Relaxed structures: Hf in Ni

A learned potential found and relaxed each structure, and DFT relaxed its atoms further wherever its forces called for that.

Bulk Ni with one Hf atom (HfNi107), relaxed in r2SCAN:
108
Lattice="10.4352 0 0 0 10.4352 0 0 0 10.4352" pbc="T T T"
Hf 0.001 0.003 0.006
Ni 3.473 0.003 0.006
Ni 6.964 0.003 0.006
Ni 5.219 1.742 0.006
Ni 1.798 1.799 0.006
Ni 8.64 1.799 0.006
Ni 0.001 3.474 0.006
Ni 3.509 3.511 0.006
Ni 6.928 3.511 0.006
Ni 1.741 5.22 0.006
Ni 5.219 5.22 0.006
Ni 8.697 5.22 0.006
Ni 3.509 6.93 0.006
Ni 6.928 6.93 0.006
Ni 0.001 6.966 0.006
Ni 1.798 8.641 0.006
Ni 8.64 8.641 0.006
Ni 5.219 8.698 0.006
Ni 5.219 0.003 1.746
Ni 0.001 5.22 1.746
Ni 1.798 0.003 1.802
Ni 8.64 0.003 1.802
Ni 3.491 1.749 1.753
Ni 6.946 1.749 1.753
Ni 0.001 1.799 1.802
Ni 1.748 3.493 1.753
Ni 5.219 3.483 1.752
Ni 8.69 3.493 1.753
Ni 3.482 5.22 1.752
Ni 6.955 5.22 1.752
Ni 1.748 6.947 1.753
Ni 8.69 6.947 1.753
Ni 5.219 6.957 1.752
Ni 0.001 8.641 1.802
Ni 3.491 8.691 1.753
Ni 6.946 8.691 1.753
Ni 0.001 0.003 3.478
Ni 3.509 0.003 3.514
Ni 6.928 0.003 3.514
Ni 1.748 1.749 3.496
Ni 5.219 1.749 3.487
Ni 8.69 1.749 3.496
Ni 0.001 3.511 3.514
Ni 3.483 3.484 3.487
Ni 6.955 3.484 3.487
Ni 1.748 5.22 3.487
Ni 5.219 5.22 3.488
Ni 8.69 5.22 3.487
Ni 0.001 6.93 3.514
Ni 3.483 6.956 3.487
Ni 6.955 6.956 3.487
Ni 1.748 8.691 3.496
Ni 5.219 8.691 3.487
Ni 8.69 8.691 3.496
Ni 1.741 0.003 5.223
Ni 5.219 0.003 5.223
Ni 8.697 0.003 5.223
Ni 0.001 1.742 5.223
Ni 3.482 1.749 5.223
Ni 6.955 1.749 5.223
Ni 1.748 3.483 5.223
Ni 5.219 3.484 5.223
Ni 8.69 3.483 5.223
Ni 0.001 5.22 5.223
Ni 3.483 5.22 5.223
Ni 6.954 5.22 5.223
Ni 1.748 6.957 5.223
Ni 5.219 6.956 5.223
Ni 8.69 6.957 5.223
Ni 0.001 8.698 5.223
Ni 3.482 8.691 5.223
Ni 6.955 8.691 5.223
Ni 3.509 0.003 6.933
Ni 6.928 0.003 6.933
Ni 0.001 3.511 6.933
Ni 0.001 6.93 6.933
Ni 0.001 0.003 6.969
Ni 1.748 1.749 6.951
Ni 5.219 1.749 6.96
Ni 8.69 1.749 6.951
Ni 3.483 3.484 6.959
Ni 6.955 3.484 6.959
Ni 1.748 5.22 6.96
Ni 5.219 5.22 6.959
Ni 8.69 5.22 6.96
Ni 3.483 6.956 6.959
Ni 6.955 6.956 6.959
Ni 1.748 8.691 6.951
Ni 5.219 8.691 6.96
Ni 8.69 8.691 6.951
Ni 1.798 0.003 8.645
Ni 8.64 0.003 8.645
Ni 0.001 1.799 8.645
Ni 0.001 8.641 8.645
Ni 5.219 0.003 8.701
Ni 3.491 1.749 8.694
Ni 6.946 1.749 8.694
Ni 1.748 3.493 8.694
Ni 5.219 3.483 8.695
Ni 8.69 3.493 8.694
Ni 0.001 5.22 8.701
Ni 3.482 5.22 8.695
Ni 6.955 5.22 8.695
Ni 1.748 6.947 8.694
Ni 8.69 6.947 8.694
Ni 5.219 6.957 8.695
Ni 3.491 8.691 8.694
Ni 6.946 8.691 8.694

A periodic bicrystal of Ni with high-angle grain boundaries, with one Hf atom (HfNi87), relaxed in r2SCAN:
88
Lattice="6.9568 0 0 0 7.7779 0 -0.029 1.4908 17.7698" pbc="T T T"
Ni 0.013 0.384 0.043
Ni 1.756 1.926 0.821
Ni 5.225 1.926 0.821
Ni 0.012 5.817 0.856
Ni 3.49 5.809 0.862
Ni 0.013 3.471 1.383
Ni 3.491 3.473 1.393
Ni 1.765 7.374 1.403
Ni 5.217 7.375 1.403
Ni 0.007 1.19 2.482
Ni 3.486 1.191 2.478
Ni 1.745 5.066 2.483
Ni 5.226 5.066 2.483
Ni 0.003 3.628 3.563
Ni 3.481 3.625 3.568
Ni 1.741 7.524 3.573
Ni 5.221 7.524 3.573
Ni 1.742 2.066 4.118
Ni 5.221 2.066 4.118
Ni 0.003 5.953 4.108
Ni 3.481 5.953 4.107
Ni 0.002 0.542 4.963
Ni 3.48 0.54 4.965
Ni 1.74 4.427 4.961
Ni 5.22 4.427 4.961
Ni 0.001 2.85 5.779
Ni 3.479 2.85 5.779
Ni 1.739 6.739 5.773
Ni 5.219 6.739 5.773
Ni 1.739 1.315 6.521
Ni 5.218 1.315 6.521
Ni 0 5.203 6.513
Ni 3.479 5.204 6.509
Ni 1.739 3.654 7.293
Ni 5.217 3.654 7.293
Ni -0.001 7.549 7.286
Ni 3.478 7.547 7.288
Ni -0.002 2.098 8.104
Ni 3.477 2.1 8.098
Ni 1.738 5.991 8.08
Ni 5.216 5.992 8.08
Ni 3.476 4.447 8.848
Ni -0.002 4.442 8.851
Ni 1.739 8.337 8.867
Ni 5.213 8.337 8.867
Ni 1.742 2.898 9.619
Ni 5.209 2.898 9.619
Ni -0.003 6.803 9.588
Ni 3.475 6.796 9.598
Ni -0.004 1.312 10.448
Ni 3.474 1.333 10.444
Ni 1.734 5.217 10.397
Ni 5.215 5.217 10.396
Ni -0.005 3.661 11.194
Ni 3.474 3.678 11.246
Ni 1.763 7.566 11.238
Ni 5.184 7.566 11.237
Ni -0.006 6.044 11.794
Ni 3.474 5.992 11.829
Ni 1.741 2.146 11.894
Ni 5.207 2.146 11.894
Ni 1.617 4.521 12.792
Ni 5.323 4.519 12.791
Ni -0.009 8.165 12.856
Ni 3.47 8.307 12.925
Ni -0.012 5.78 14.022
Ni 3.466 5.871 14.012
Ni 1.565 1.705 14.055
Ni 5.368 1.704 14.055
Hf 3.467 3.316 14.089
Ni -0.012 3.434 14.503
Ni 1.698 7.266 14.598
Ni 5.234 7.266 14.598
Ni 1.731 4.947 15.396
Ni 5.2 4.947 15.396
Ni 3.465 8.792 15.419
Ni -0.013 8.804 15.558
Ni 1.719 2.626 16.23
Ni 5.209 2.626 16.23
Ni -0.014 6.522 16.277
Ni 3.464 6.488 16.265
Ni -0.015 4.163 16.912
Ni 3.464 4.151 16.902
Ni 1.751 8.043 16.966
Ni 5.176 8.043 16.966
Ni 3.463 1.875 17.75
Ni 1.724 5.745 17.766
Ni 5.201 5.745 17.766

A periodic bicrystal of Ni with high-angle grain boundaries, with one Hf atom (HfNi87), relaxed in r2SCAN:
88
Lattice="6.9568 0 0 0 7.7779 0 -0.029 1.4908 17.7698" pbc="T T T"
Ni 0.013 0.516 0.013
Ni 3.491 0.529 0.035
Ni 1.761 4.397 -0.001
Ni 5.222 4.397 -0.001
Ni 1.748 2.053 0.869
Ni 5.232 2.053 0.869
Ni 0.012 5.94 0.869
Ni 3.49 5.941 0.864
Ni 0.012 3.616 1.383
Ni 3.491 3.604 1.38
Ni 1.75 7.501 1.398
Ni 5.231 7.501 1.398
Ni 0.008 1.228 2.483
Ni 3.486 1.228 2.488
Ni 1.751 5.113 2.48
Ni 5.221 5.113 2.481
Ni 0.002 3.582 3.554
Ni 3.481 3.584 3.554
Ni 1.742 7.468 3.565
Ni 5.22 7.468 3.565
Ni 1.741 2.02 4.114
Ni 5.222 2.02 4.114
Ni 0.003 5.907 4.116
Ni 3.481 5.906 4.122
Ni 0.002 0.479 4.95
Ni 1.739 4.369 4.947
Ni 5.221 4.369 4.947
Ni 3.48 0.479 4.951
Ni 0.001 2.779 5.761
Ni 3.479 2.78 5.753
Ni 1.741 6.663 5.767
Ni 5.218 6.663 5.767
Ni 1.738 1.234 6.492
Ni 5.219 1.234 6.492
Ni 0 5.121 6.502
Ni 3.479 5.12 6.505
Ni 1.739 3.568 7.268
Ni 5.217 3.568 7.268
Ni 0 7.455 7.265
Ni 3.478 7.456 7.271
Ni 3.477 2.013 8.04
Ni -0.001 2.005 8.062
Ni 1.747 5.886 8.072
Ni 5.207 5.886 8.072
Ni -0.002 4.335 8.831
Ni 1.74 8.229 8.816
Ni 5.213 8.229 8.816
Ni 3.476 4.331 8.852
Ni -0.003 6.654 9.548
Ni 1.74 2.793 9.578
Ni 5.211 2.793 9.578
Ni 3.476 6.685 9.594
Ni -0.004 1.195 10.354
Ni 3.475 1.229 10.361
Ni 1.744 5.085 10.404
Ni 5.206 5.085 10.404
Ni -0.005 3.607 11.19
Ni 1.704 7.427 11.151
Ni 5.244 7.428 11.152
Ni 3.474 3.491 11.272
Ni 1.642 2.016 11.798
Ni 5.306 2.015 11.799
Ni 3.474 5.841 11.804
Ni -0.004 5.89 11.816
Ni 1.715 4.338 12.908
Ni 5.225 4.338 12.908
Ni -0.009 8.216 12.911
Hf 3.47 8.28 12.911
Ni 1.637 2.001 14.04
Ni 5.295 2.002 14.04
Ni 3.465 5.832 14.027
Ni -0.013 5.877 14.016
Ni 3.466 3.475 14.528
Ni -0.012 3.59 14.602
Ni 1.695 7.409 14.65
Ni 5.237 7.408 14.651
Ni 1.732 5.069 15.419
Ni 5.198 5.069 15.419
Ni -0.013 8.958 15.475
Ni 3.465 8.993 15.468
Ni 3.464 6.665 16.243
Ni 1.727 2.775 16.264
Ni 5.201 2.775 16.264
Ni -0.014 6.639 16.291
Ni 3.463 4.301 16.927
Ni -0.015 4.303 16.951
Ni 1.728 8.196 16.969
Ni 5.199 8.196 16.97

A periodic bicrystal of Ni with high-angle grain boundaries, with one Hf atom (HfNi87), relaxed in r2SCAN:
88
Lattice="6.9568 0 0 0 7.7779 0 -0.029 1.4908 17.7698" pbc="T T T"
Ni 0.012 0.387 0.002
Ni 1.784 1.908 0.817
Ni 5.195 1.908 0.817
Ni 0.011 5.815 0.766
Ni 3.489 5.794 0.824
Ni 0.011 3.42 1.334
Ni 3.49 3.482 1.378
Ni 1.759 7.325 1.43
Ni 5.221 7.325 1.43
Ni 0.007 1.289 2.415
Ni 1.618 4.942 2.357
Ni 5.353 4.943 2.356
Ni 3.486 1.125 2.488
Ni 3.481 3.531 3.56
Ni 0.004 3.63 3.568
Ni 1.571 7.693 3.597
Ni 5.394 7.696 3.597
Hf 3.484 6.09 3.674
Ni 0.003 5.967 4.114
Ni 1.713 2.13 4.183
Ni 5.249 2.131 4.183
Ni 3.481 0.609 4.977
Ni 1.75 4.454 4.955
Ni 5.212 4.453 4.956
Ni 0.003 0.604 5.11
Ni 0.001 2.88 5.82
Ni 3.48 2.908 5.812
Ni 1.736 6.772 5.776
Ni 5.224 6.772 5.776
Ni 0.001 5.225 6.516
Ni 3.479 5.235 6.505
Ni 1.763 1.34 6.565
Ni 5.196 1.34 6.565
Ni 1.743 3.676 7.307
Ni 5.214 3.676 7.307
Ni 3.479 7.546 7.294
Ni 0 7.551 7.348
Ni -0.001 2.095 8.115
Ni 3.478 2.099 8.125
Ni 1.742 5.985 8.094
Ni 5.213 5.985 8.094
Ni -0.001 4.43 8.866
Ni 3.477 4.427 8.885
Ni 1.742 8.312 8.888
Ni 5.212 8.312 8.888
Ni 1.736 2.877 9.622
Ni 5.217 2.877 9.622
Ni -0.002 6.761 9.626
Ni 3.476 6.761 9.616
Ni -0.003 1.276 10.44
Ni 3.475 1.274 10.445
Ni 1.734 5.168 10.43
Ni 5.217 5.168 10.43
Ni -0.004 3.618 11.252
Ni 3.474 3.616 11.256
Ni 1.735 7.503 11.262
Ni 5.214 7.503 11.262
Ni 1.732 2.057 11.844
Ni 5.218 2.057 11.844
Ni -0.003 5.943 11.839
Ni 3.475 5.943 11.834
Ni 1.73 4.342 12.903
Ni 5.209 4.342 12.903
Ni -0.009 8.227 12.916
Ni 3.469 8.23 12.913
Ni 1.725 1.87 14.018
Ni 5.205 1.87 14.018
Ni -0.013 5.762 14.01
Ni 3.465 5.766 14.005
Ni -0.013 3.433 14.508
Ni 3.465 3.435 14.514
Ni 1.725 7.327 14.528
Ni 5.205 7.327 14.528
Ni 1.726 4.957 15.386
Ni 5.202 4.957 15.385
Ni -0.014 8.856 15.414
Ni 3.464 8.851 15.404
Ni 1.727 2.643 16.23
Ni 5.199 2.643 16.23
Ni -0.015 6.539 16.213
Ni 3.463 6.535 16.214
Ni -0.016 4.164 16.889
Ni 3.462 4.172 16.907
Ni 1.728 8.068 16.926
Ni 5.197 8.068 16.926
Ni 1.721 5.746 17.72
Ni 5.202 5.746 17.719
Ni 3.462 1.853 17.761

A periodic bicrystal of Ni with high-angle grain boundaries, with one Hf atom (HfNi95), relaxed in r2SCAN:
96
Lattice="7.3788 0 0 0 7.3788 0 0 0 19.0574" pbc="T T T"
Ni 0.616 0.796 0.347
Ni 3.079 0.785 0.381
Ni 5.532 0.785 0.381
Ni 1.842 2.877 0.896
Ni 4.305 2.879 0.915
Ni 6.769 2.877 0.896
Ni 0.616 4.911 1.519
Ni 3.072 4.905 1.515
Ni 5.539 4.905 1.515
Ni 1.843 6.941 2.108
Ni 4.305 6.937 2.116
Ni 6.768 6.941 2.108
Ni 0.616 1.642 2.605
Ni 3.074 1.645 2.618
Ni 5.537 1.645 2.618
Ni 1.845 3.694 3.234
Ni 4.305 3.699 3.24
Ni 6.765 3.694 3.234
Ni 0.616 5.692 3.883
Ni 3.076 5.695 3.885
Ni 5.535 5.695 3.885
Ni 1.845 0.452 4.363
Ni 4.305 0.451 4.369
Ni 6.766 0.452 4.363
Ni 0.616 2.433 4.86
Ni 3.076 2.433 4.866
Ni 5.535 2.433 4.866
Ni 1.848 6.161 5.91
Ni 4.305 6.161 5.914
Ni 6.763 6.161 5.91
Ni 0.616 4.171 6.37
Ni 3.077 4.17 6.374
Ni 5.534 4.17 6.374
Ni 1.846 2.07 6.9
Ni 4.305 2.066 6.91
Ni 6.765 2.07 6.9
Ni 0.616 0.07 7.518
Ni 3.078 0.067 7.533
Ni 5.533 0.067 7.533
Ni 1.847 5.38 8.138
Ni 4.305 5.376 8.142
Ni 6.764 5.38 8.138
Ni 0.616 3.315 8.66
Ni 3.076 3.311 8.663
Ni 5.535 3.311 8.663
Ni 1.848 1.294 9.252
Ni 4.305 1.291 9.283
Ni 6.763 1.294 9.252
Ni 0.616 6.632 9.82
Ni 3.082 6.623 9.843
Ni 5.529 6.623 9.843
Ni 1.846 4.539 10.398
Ni 4.305 4.533 10.399
Ni 6.765 4.539 10.398
Ni 0.616 2.52 11.007
Ni 3.073 2.525 11.03
Ni 5.538 2.525 11.03
Ni 1.861 0.494 11.538
Ni 6.75 0.494 11.538
Ni 4.305 0.489 11.623
Ni 0.616 5.795 12.05
Ni 3.086 5.761 12.096
Ni 5.525 5.761 12.096
Ni 1.824 3.744 12.778
Ni 4.305 3.744 12.754
Ni 6.787 3.744 12.778
Ni 0.616 1.654 13.341
Ni 3.077 1.77 13.438
Ni 5.534 1.77 13.438
Ni 1.903 7.021 13.715
Ni 6.708 7.021 13.715
Ni 4.305 6.968 13.867
Ni 3.056 4.991 14.408
Ni 5.555 4.991 14.408
Ni 0.616 5.261 14.352
Ni 1.908 1.041 15.452
Ni 6.703 1.041 15.452
Ni 4.305 1.196 15.484
Hf 0.616 3.184 15.494
Ni 3.118 3.214 15.944
Ni 5.493 3.214 15.944
Ni 4.305 5.346 16.458
Ni 1.863 5.38 16.468
Ni 6.748 5.38 16.468
Ni 0.616 7.342 17.123
Ni 3.101 7.349 17.161
Ni 5.51 7.349 17.161
Ni 1.845 2.031 17.683
Ni 4.305 2.03 17.727
Ni 6.766 2.031 17.683
Ni 0.616 4.102 18.186
Ni 3.071 4.098 18.217
Ni 5.54 4.098 18.217
Ni 1.845 6.121 18.842
Ni 6.766 6.121 18.842
Ni 4.305 6.113 18.851

A periodic bicrystal of Ni with high-angle grain boundaries, with one Hf atom (HfNi95), relaxed in r2SCAN:
96
Lattice="7.3788 0 0 0 7.3788 0 0 0 19.0574" pbc="T T T"
Ni 0.615 0.858 0.312
Ni 3.077 0.858 0.312
Ni 5.535 0.858 0.328
Ni 1.846 2.952 0.863
Ni 4.31 2.952 0.865
Ni 6.761 2.952 0.865
Ni 5.535 5.009 1.439
Ni 0.617 4.997 1.451
Ni 3.075 4.997 1.451
Ni 1.846 7.006 2.039
Ni 4.301 7.02 2.08
Ni 6.769 7.02 2.08
Ni 0.614 1.715 2.553
Ni 3.078 1.715 2.553
Ni 5.535 1.715 2.585
Ni 1.846 3.791 3.164
Ni 4.329 3.819 3.15
Ni 6.742 3.819 3.15
Ni 0.624 5.776 3.865
Ni 3.068 5.776 3.865
Ni 5.535 5.797 3.854
Ni 1.846 0.528 4.283
Ni 4.298 0.52 4.371
Ni 6.773 0.52 4.371
Ni 0.563 2.568 4.743
Ni 3.129 2.568 4.743
Ni 5.535 2.528 4.81
Ni 1.846 6.239 5.926
Ni 4.319 6.182 5.917
Ni 6.752 6.182 5.917
Ni 0.614 4.195 6.392
Ni 3.078 4.195 6.392
Ni 5.535 4.152 6.404
Hf 1.846 1.787 6.741
Ni 4.341 1.993 6.866
Ni 6.73 1.993 6.866
Ni 5.535 7.364 7.591
Ni 0.55 7.268 7.675
Ni 3.142 7.268 7.675
Ni 1.846 5.281 8.189
Ni 4.327 5.252 8.187
Ni 6.744 5.252 8.187
Ni 0.615 3.225 8.682
Ni 3.076 3.225 8.682
Ni 5.535 3.209 8.689
Ni 1.846 1.178 9.347
Ni 4.303 1.207 9.3
Ni 6.767 1.207 9.3
Ni 0.615 6.516 9.926
Ni 3.076 6.516 9.926
Ni 5.535 6.539 9.888
Ni 1.846 4.446 10.448
Ni 4.315 4.459 10.463
Ni 6.755 4.459 10.463
Ni 0.616 2.427 11.037
Ni 3.076 2.427 11.037
Ni 5.535 2.424 11.034
Ni 4.304 0.394 11.634
Ni 6.767 0.394 11.634
Ni 1.846 0.385 11.668
Ni 0.618 5.702 12.167
Ni 3.074 5.702 12.167
Ni 5.535 5.714 12.158
Ni 1.846 3.645 12.771
Ni 4.307 3.647 12.772
Ni 6.764 3.647 12.772
Ni 0.614 1.646 13.387
Ni 3.077 1.646 13.387
Ni 5.535 1.643 13.381
Ni 1.846 6.92 13.945
Ni 4.304 6.926 13.926
Ni 6.766 6.926 13.926
Ni 0.614 4.931 14.388
Ni 3.077 4.931 14.388
Ni 5.535 4.938 14.384
Ni 1.846 1.307 15.424
Ni 4.308 1.301 15.424
Ni 6.762 1.301 15.424
Ni 0.614 3.279 15.939
Ni 3.078 3.279 15.939
Ni 5.535 3.282 15.934
Ni 1.846 5.415 16.406
Ni 4.306 5.417 16.407
Ni 6.765 5.417 16.407
Ni 0.616 0.036 17.043
Ni 3.076 0.036 17.043
Ni 5.535 0.037 17.052
Ni 1.846 2.089 17.675
Ni 4.308 2.089 17.677
Ni 6.763 2.089 17.677
Ni 0.614 4.174 18.184
Ni 3.077 4.174 18.184
Ni 5.535 4.178 18.179
Ni 1.846 6.204 18.766
Ni 4.305 6.211 18.775
Ni 6.765 6.211 18.775

A periodic bicrystal of Ni with high-angle grain boundaries, with one Hf atom (HfNi95), relaxed in r2SCAN:
96
Lattice="7.3788 0 0 0 7.3788 0 0 0 19.0574" pbc="T T T"
Ni 0.614 0.858 0.322
Ni 3.077 0.858 0.322
Ni 5.535 0.859 0.33
Ni 1.846 2.926 0.897
Ni 4.308 2.927 0.904
Ni 6.763 2.927 0.904
Ni 0.615 4.962 1.469
Ni 3.077 4.962 1.469
Ni 5.535 4.961 1.476
Ni 1.846 7.022 2.037
Ni 4.307 7.014 2.053
Ni 6.764 7.014 2.053
Ni 0.612 1.686 2.612
Ni 3.08 1.686 2.612
Ni 5.535 1.682 2.631
Ni 1.846 3.74 3.224
Ni 4.309 3.744 3.24
Ni 6.762 3.744 3.24
Ni 0.637 5.783 3.75
Ni 3.054 5.783 3.75
Ni 5.535 5.776 3.774
Ni 1.846 0.476 4.366
Ni 4.3 0.452 4.405
Ni 6.77 0.452 4.405
Ni 5.535 2.429 4.897
Ni 0.618 2.463 4.863
Ni 3.074 2.463 4.863
Ni 4.239 5.924 5.769
Ni 6.831 5.924 5.769
Ni 1.846 6.073 5.85
Ni 5.535 4.116 6.446
Ni 0.673 4.112 6.455
Ni 3.019 4.112 6.455
Ni 1.846 2 6.911
Ni 4.237 2.141 6.951
Ni 6.833 2.141 6.951
Hf 5.535 0.06 7.235
Ni 0.646 7.368 7.501
Ni 3.045 7.368 7.501
Ni 1.846 5.344 8.179
Ni 4.287 5.302 8.165
Ni 6.783 5.302 8.165
Ni 0.64 3.251 8.735
Ni 3.052 3.251 8.735
Ni 5.535 3.255 8.721
Ni 1.846 1.208 9.271
Ni 4.291 1.228 9.293
Ni 6.78 1.228 9.293
Ni 0.608 6.571 9.864
Ni 3.084 6.571 9.864
Ni 5.535 6.566 9.861
Ni 4.306 4.495 10.444
Ni 6.765 4.495 10.444
Ni 1.846 4.508 10.454
Ni 0.628 2.462 11.047
Ni 3.064 2.462 11.047
Ni 5.535 2.454 11.029
Ni 1.846 0.421 11.615
Ni 4.307 0.425 11.614
Ni 6.763 0.425 11.614
Ni 0.612 5.744 12.147
Ni 3.08 5.744 12.147
Ni 5.535 5.736 12.156
Ni 1.846 3.682 12.773
Ni 4.307 3.678 12.768
Ni 6.763 3.678 12.768
Ni 0.616 1.67 13.388
Ni 3.075 1.67 13.388
Ni 5.535 1.671 13.383
Ni 1.846 6.95 13.908
Ni 4.306 6.952 13.908
Ni 6.764 6.952 13.908
Ni 0.615 4.966 14.387
Ni 3.076 4.966 14.387
Ni 5.535 4.963 14.39
Ni 1.846 1.295 15.431
Ni 4.307 1.298 15.431
Ni 6.763 1.298 15.431
Ni 0.616 3.281 15.926
Ni 3.076 3.281 15.926
Ni 5.535 3.283 15.931
Ni 1.846 5.402 16.423
Ni 4.306 5.403 16.427
Ni 6.765 5.403 16.427
Ni 0.615 0.028 17.059
Ni 3.077 0.028 17.059
Ni 5.535 0.029 17.063
Ni 1.846 2.09 17.679
Ni 4.306 2.09 17.683
Ni 6.765 2.09 17.683
Ni 0.616 4.157 18.202
Ni 3.076 4.157 18.202
Ni 5.535 4.158 18.205
Ni 1.846 6.191 18.785
Ni 4.306 6.192 18.79
Ni 6.764 6.192 18.79

A periodic bicrystal of Ni with high-angle grain boundaries, with one Hf atom (HfNi99), relaxed in r2SCAN:
100
Lattice="7.3788 -2.4596 0 2.4596 7.3788 0 0 0 17.9104" pbc="T T T"
Ni 0.502 0.252 0.024
Ni 2.954 0.263 0.034
Ni 5.406 0.274 0.024
Ni 7.884 0.27 0.024
Ni 2.939 2.716 0.041
Ni 5.42 2.707 0.041
Ni 7.873 2.723 0.034
Ni 2.948 5.197 0.041
Ni 5.429 5.189 0.041
Ni 7.863 5.175 0.024
Ni 6.644 -0.967 1.716
Ni 4.184 3.952 1.725
Ni 4.174 -0.95 1.78
Ni 1.734 1.476 1.78
Ni 4.168 1.479 1.779
Ni 6.66 1.503 1.78
Ni 6.657 3.936 1.779
Ni 9.086 3.942 1.78
Ni 1.711 3.968 1.779
Ni 4.2 6.425 1.779
Ni 7.876 0.203 3.449
Ni 0.435 0.26 3.449
Ni 5.473 0.266 3.449
Ni 5.357 2.718 3.449
Ni 2.95 2.779 3.449
Ni 5.418 5.125 3.449
Ni 3.011 5.187 3.449
Ni 7.871 5.242 3.449
Ni 2.954 0.263 3.664
Ni 7.873 2.723 3.664
Ni 6.644 -0.967 5.313
Ni 4.184 3.952 5.305
Ni 1.275 -0.021 5.528
Ni 4.633 0.547 5.528
Ni 8.157 1.043 5.528
Ni 2.669 1.937 5.528
Ni 6.199 2.437 5.528
Ni 7.59 4.402 5.528
Ni 2.169 5.467 5.528
Ni 5.699 5.967 5.528
Ni 4.941 -1.204 7.201
Ni 6.406 0.736 7.201
Ni 0.968 1.73 7.201
Ni 4.428 2.251 7.191
Ni 2.483 3.709 7.191
Ni 5.885 4.196 7.191
Ni 9.34 4.709 7.201
Ni 3.94 5.653 7.191
Ni 2.954 0.263 7.259
Ni 7.873 2.723 7.259
Ni 1.223 0.009 8.943
Ni 4.685 0.517 8.943
Ni 8.127 0.991 8.943
Ni 2.724 2.006 8.934
Ni 6.13 2.492 8.934
Ni 4.184 3.952 8.946
Ni 7.619 4.454 8.943
Ni 2.238 5.412 8.934
Ni 5.644 5.898 8.934
Ni 6.644 -0.967 8.954
Ni 2.954 0.263 10.643
Ni 7.873 2.723 10.643
Ni 4.909 -1.219 10.661
Ni 6.391 0.767 10.661
Ni 0.999 1.745 10.661
Ni 4.402 2.256 10.711
Ni 2.487 3.734 10.711
Ni 5.881 4.17 10.711
Ni 9.356 4.678 10.661
Ni 3.966 5.649 10.711
Ni 1.363 -0.067 12.406
Ni 4.545 0.593 12.406
Ni 8.203 1.132 12.406
Ni 2.59 1.974 12.413
Ni 6.162 2.358 12.413
Ni 7.543 4.313 12.406
Ni 2.206 5.546 12.413
Ni 5.778 5.931 12.413
Hf 6.644 -0.967 12.627
Ni 4.184 3.952 12.622
Ni 2.954 0.263 14.299
Ni 7.873 2.723 14.299
Ni 5.362 2.729 14.508
Ni 2.961 2.775 14.508
Ni 5.407 5.13 14.508
Ni 3.006 5.175 14.508
Ni 0.479 0.237 14.551
Ni 7.899 0.247 14.551
Ni 5.43 0.289 14.551
Ni 7.847 5.198 14.551
Ni 4.164 -0.952 16.196
Ni 6.644 -0.967 16.235
Ni 1.745 1.477 16.196
Ni 4.154 1.503 16.21
Ni 6.659 1.513 16.196
Ni 6.633 3.922 16.21
Ni 9.088 3.932 16.196
Ni 1.735 3.982 16.21
Ni 4.214 6.401 16.21
Ni 4.184 3.952 16.253
